Relaxed point defects in SiAs2Ag2 (I-42d)

Each is one defect in a periodic cell, named by the atoms that it adds and removes. Nearby atoms may have rearranged, and its site needn't be the most stable one. Unless it was free, the lattice is the bulk crystal's, which may come from another functional.

One interstitial H atom (Ag20As20HSi10, charge +1), loosely relaxed in r2SCAN+rVV10:
51
Lattice="6.779 -6.779 0 0 -6.779 8.8374 -3.3895 -10.1685 -4.4187" pbc="T T T"
Ag -0.37 -11.674 -2.969
Si 3.392 -13.516 -2.246
Ag 1.721 -17.228 -1.252
Ag 1.732 -10.539 -1.256
Ag -1.863 -9.69 -1.232
As 1.701 -14.688 -1.1
As 1.699 -7.949 -1.122
As 4.996 -12.298 -1.046
Ag 4.536 -9.675 -0.964
As -1.834 -12.321 -0.929
Si -0.037 -13.528 0.017
Si -0.028 -6.735 -0.016
As 1.21 -18.522 0.935
As 1.191 -4.962 0.913
As -1.191 -15.355 0.981
As 1.16 -11.738 0.958
As -1.188 -8.493 1.042
Ag 2.969 -15.311 1.116
As 5.655 -8.454 1.115
Ag 3.071 -8.137 1.078
Ag 3.796 -5.057 1.123
Ag 3.757 -11.761 1.16
Ag 3.756 -18.674 1.356
Si 0.026 -16.938 2.196
Si -0.043 -10.161 2.193
Si 0.028 -3.381 2.201
Ag 4.827 -13.901 3.044
Ag 1.88 -13.162 2.999
Ag 1.94 -6.298 3.021
Ag 1.629 -19.93 3.138
Ag -1.751 -13.921 3.059
As 5.149 -11.378 3.349
As 1.734 -8.966 3.262
As 1.624 -15.704 3.399
As -1.579 -11.381 3.488
Si -3.356 -16.917 4.406
Si 3.385 -16.934 4.391
Si 3.453 -10.173 4.431
H 0.983 -8.556 4.591
As -2.2 -15.107 5.335
As 4.575 -15.14 5.308
As 2.193 -18.676 5.416
As 2.2 -11.923 5.368
Ag 0.309 -15.498 5.673
Ag 6.399 -11.663 5.656
Ag -0.321 -11.627 5.804
Ag 0.041 -8.765 6.358
Si 3.39 -13.543 6.565
Ag 1.968 -10.558 7.564
As 5.029 -12.361 7.769
As 1.877 -7.983 7.942

One interstitial H atom (Ag20As20HSi10, charge -1), loosely relaxed in r2SCAN+rVV10:
51
Lattice="6.779 -6.779 0 0 -6.779 8.8374 -3.3895 -10.1685 -4.4187" pbc="T T T"
Ag -0.221 -11.721 -2.8
Si 3.426 -13.633 -2.268
Ag -1.731 -9.688 -1.282
Ag 4.921 -9.826 -1.207
Ag 1.936 -10.521 -1.1
As 1.758 -7.935 -1.112
As 1.76 -14.764 -0.98
As 5.016 -12.448 -1.009
As -1.882 -12.316 -0.872
Si -0.072 -13.587 0.034
Si 0.023 -6.801 0.037
As 1.261 -18.472 0.796
As 5.629 -8.468 0.914
As 1.141 -11.802 0.987
As 1.13 -4.976 0.991
As -1.222 -15.392 1.075
As -1.154 -8.57 1.051
Ag 2.964 -8.595 1.146
Ag 3.757 -11.881 1.196
Ag 3.036 -15.209 1.258
Ag 3.684 -4.803 1.3
Ag 3.702 -18.759 1.514
Si 0.05 -17.052 2.233
Si -0.023 -3.319 2.17
Si 0.036 -10.171 2.253
Ag 4.824 -7.082 2.891
Ag 1.784 -13.23 3.047
Ag 1.895 -6.383 3.031
Ag -1.58 -13.902 3.139
Ag 4.973 -13.896 3.086
Ag 1.327 -19.702 3.315
As 1.651 -15.779 3.438
As 5.161 -11.347 3.376
As -1.547 -11.361 3.526
As 1.61 -8.921 3.47
As -1.29 -18.364 3.658
Si 3.415 -10.135 4.397
Si 3.489 -16.861 4.485
As -2.201 -15.244 5.272
As 2.227 -11.97 5.299
As 4.725 -15.076 5.409
As 2.341 -18.619 5.542
Ag 0.346 -15.465 5.7
Ag 6.303 -11.434 5.824
Ag -0.283 -11.683 5.853
Ag 0.501 -8.846 5.921
Si 3.453 -13.449 6.626
H -0.003 -6.896 6.985
Ag 1.947 -10.715 7.577
As 4.854 -12.133 7.96
Si 0.017 -6.791 8.522

One interstitial H atom (Ag20As20HSi10, atomic moments summing to 0.6 μB), loosely relaxed in r2SCAN+rVV10:
51
Lattice="6.779 -6.779 0 0 -6.779 8.8374 -3.3895 -10.1685 -4.4187" pbc="T T T"
Ag -0.192 -11.728 -2.77
Si 3.406 -13.627 -2.255
Ag -1.738 -9.693 -1.274
Ag 4.894 -9.797 -1.208
Ag 1.94 -10.531 -1.096
As 1.749 -7.944 -1.122
As 1.742 -14.768 -0.985
As 4.998 -12.426 -1.012
As -1.881 -12.318 -0.88
Si -0.066 -13.573 0.039
Si 0.02 -6.793 0.02
As 1.271 -18.481 0.817
As 5.617 -8.501 0.95
As -1.223 -15.392 1.045
As 1.148 -11.791 0.997
As -1.148 -8.559 1.044
As 1.147 -4.967 0.959
Ag 2.954 -8.593 1.146
Ag 3.042 -15.202 1.242
Ag 3.763 -11.869 1.205
Ag 3.704 -4.864 1.273
Ag 3.718 -18.766 1.498
Si 0.07 -17.014 2.213
Si -0.012 -3.345 2.185
Si 0.038 -10.158 2.257
Ag 4.81 -7.093 2.912
Ag 1.805 -13.21 3.05
Ag 1.868 -6.375 3.023
Ag -1.581 -13.919 3.127
Ag 4.976 -13.901 3.074
Ag 1.381 -19.717 3.284
As 1.654 -15.753 3.433
As 5.165 -11.365 3.392
As -1.544 -11.373 3.513
As 1.616 -8.912 3.482
As -1.286 -18.31 3.665
Si 3.481 -16.875 4.445
Si 3.422 -10.135 4.4
As -2.201 -15.219 5.292
As 2.214 -11.947 5.325
As 4.7 -15.09 5.383
As 2.327 -18.622 5.521
Ag 0.342 -15.484 5.693
Ag 6.335 -11.481 5.814
Ag -0.302 -11.648 5.851
Ag 0.464 -8.749 5.916
Si 3.435 -13.483 6.596
H 0.018 -7.004 7.08
Ag 1.94 -10.656 7.566
As 4.868 -12.175 7.91
Si -0.001 -6.795 8.638
